Relaxed structures from a DFT study of gaseous Cu(PF3); name: (trifluorophosphine)copper

They can include metastable forms and fragments. An ion may have rearranged or come apart. Learned potentials proposed many of the starting structures.

The neutral form of Cu(PF3) (1 Cu, 3 F and 1 P atoms, doublet), relaxed in ωB97X-D3(BJ):
5
pbc="F F F"
Cu -1.641 -1.542 0.362
F 0.971 -0.182 -1.222
P 0.013 0.002 -0.003
F 1.077 0.242 1.114
F -0.42 1.48 -0.251

The cation of Cu(PF3) (1 Cu, 3 F and 1 P atoms, charge +1, singlet), relaxed in ωB97X-D3(BJ):
5
pbc="F F F"
Cu -1.547 -1.49 0.338
F 0.947 -0.223 -1.21
P 0.037 0.035 -0.009
F 1.029 0.22 1.14
F -0.466 1.458 -0.259

The anion of Cu(PF3) (1 Cu, 3 F and 1 P atoms, charge -1, singlet), relaxed in ωB97X-D3(BJ):
5
pbc="F F F"
Cu -1.924 -1.25 0.86
F 1.446 0.471 -1.168
P 0.128 -0.216 -0.397
F 0.924 -0.222 0.99
F -0.574 1.217 -0.285
